Relaxed structures: I41md TaP(103) on P63/mmc C(0001)

2 cells of TaP(103) on 9 of C(0001), with [010] along [5-4-10]; the film is strained by −1.2% and −5.0% in the plane and +2.3% along its normal. The learned potential PET-MAD placed the film on the substrate, for up to three pairs of terminations. DFT then relaxed up to 6 Å on each side of the interface, with the rest of the substrate held and the rest of the film rigid, and the same atoms of each slab alone.

The interface (72 C, 20 P and 20 Ta atoms), relaxed in r2SCAN+rVV10:
112
Lattice="-1.228 6.3809 0 -7.368 0 0 0 0 38.4" pbc="T T F"
C -7.387 1.413 6.748
C -4.931 1.413 6.748
C -2.475 1.413 6.748
C -6.159 2.122 6.748
C -3.703 2.122 6.748
C -1.247 2.122 6.748
C -6.159 3.541 6.748
C -3.703 3.541 6.748
C -1.247 3.541 6.748
C -7.387 4.249 6.748
C -4.931 4.249 6.748
C -2.475 4.249 6.748
C -7.387 5.668 6.748
C -4.931 5.668 6.748
C -2.475 5.668 6.748
C -6.159 6.376 6.748
C -3.703 6.376 6.748
C -1.247 6.376 6.748
C -6.146 0.707 10.251
C -3.69 0.707 10.251
C -1.234 0.707 10.251
C -6.146 2.125 10.251
C -3.69 2.125 10.251
C -1.234 2.125 10.251
C -7.374 2.834 10.251
C -4.918 2.834 10.251
C -2.462 2.834 10.251
C -7.374 4.252 10.251
C -4.918 4.252 10.251
C -2.462 4.252 10.251
C -6.146 4.961 10.251
C -3.69 4.961 10.251
C -1.234 4.961 10.251
C -6.146 6.379 10.251
C -3.69 6.379 10.251
C -1.234 6.379 10.251
C -7.313 1.396 13.651
C -4.856 1.394 13.654
C -2.401 1.395 13.653
C -6.084 2.103 13.655
C -3.629 2.105 13.657
C -1.174 2.103 13.653
C -6.086 3.521 13.655
C -3.63 3.523 13.656
C -1.173 3.521 13.651
C -7.313 4.231 13.654
C -4.858 4.231 13.658
C -2.401 4.229 13.655
C -7.315 5.648 13.652
C -4.857 5.649 13.656
C -2.401 5.647 13.651
C -8.542 6.359 13.652
C -6.086 6.357 13.656
C -3.629 6.359 13.656
C -7.325 0.014 17.016
C -6.097 0.723 17.037
C -1.185 0.724 17.023
C -6.096 2.142 17.037
C -1.181 2.14 17.009
C -7.322 2.853 17.005
C -2.41 2.852 17.032
C -7.323 4.269 17.027
C -2.412 4.269 17.035
C -1.184 4.977 17.017
C -4.868 0.016 17.065
C -2.412 0.014 17.053
C -3.64 0.723 17.063
C -3.638 2.142 17.058
C -4.867 2.851 17.057
C -4.867 4.268 17.062
C -6.095 4.979 17.06
C -3.639 4.977 17.056
P -0.935 2.805 20.252
P -1.548 5.997 20.252
P -4.067 2.17 20.942
P -4.681 5.36 20.945
Ta -6.418 1.535 21.122
Ta -7.033 4.724 21.121
Ta -2.019 0.922 21.63
Ta -2.633 4.113 21.63
P -5.724 0.039 22.922
P -6.338 3.229 22.922
Ta -4.325 2.002 23.511
P -1.97 2.596 23.527
Ta -4.939 5.193 23.511
P -2.584 5.786 23.527
Ta -7.323 1.359 24.219
Ta -7.936 4.549 24.219
P -3.678 0.489 25.407
P -4.292 3.679 25.407
Ta -2.279 2.45 26.066
P -7.265 3.027 26.107
Ta -2.893 5.641 26.066
P -7.879 6.218 26.107
Ta -5.261 1.806 26.765
Ta -5.875 4.997 26.765
P -1.646 0.93 27.975
P -2.26 4.121 27.975
P -4.539 0.305 28.632
Ta -7.572 2.899 28.574
P -5.153 3.496 28.632
Ta -8.186 6.09 28.574
Ta -3.149 2.268 29.481
Ta -3.763 5.458 29.481
P -6.886 1.387 30.455
P -7.5 4.577 30.455
Ta -4.926 0.139 31.006
Ta -5.54 3.329 31.006
Ta -1.218 2.693 31.518
Ta -1.832 5.883 31.518
P -2.708 0.747 31.645
P -3.322 3.937 31.645

The strained slab of I41md TaP(103) alone (20 P and 20 Ta atoms), relaxed in r2SCAN+rVV10:
40
Lattice="-1.228 6.3809 0 -7.368 0 0 0 0 25.6" pbc="T T F"
P -0.904 2.811 7.052
P -1.518 6.002 7.052
P -4.041 2.171 7.785
P -4.655 5.362 7.785
Ta -6.395 1.538 7.949
Ta -7.01 4.729 7.949
Ta -1.988 0.925 8.454
Ta -2.602 4.116 8.454
P -5.699 0.042 9.75
P -6.313 3.232 9.75
Ta -4.3 2.006 10.342
Ta -4.914 5.196 10.342
P -1.944 2.599 10.352
P -2.558 5.789 10.352
Ta -7.297 1.362 11.046
Ta -7.911 4.553 11.046
P -3.65 0.493 12.235
P -4.264 3.683 12.235
Ta -2.252 2.454 12.893
P -7.238 3.031 12.934
Ta -2.866 5.644 12.893
P -7.852 6.221 12.934
Ta -5.234 1.81 13.591
Ta -5.848 5.001 13.591
P -1.619 0.934 14.802
P -2.233 4.125 14.802
Ta -7.545 2.903 15.401
Ta -8.159 6.093 15.401
P -4.512 0.309 15.459
P -5.126 3.5 15.459
Ta -3.122 2.272 16.308
Ta -3.736 5.462 16.308
P -6.859 1.391 17.282
P -7.473 4.581 17.282
Ta -4.899 0.142 17.833
Ta -5.513 3.333 17.833
Ta -1.191 2.697 18.345
Ta -1.805 5.887 18.345
P -2.681 0.75 18.472
P -3.295 3.941 18.472
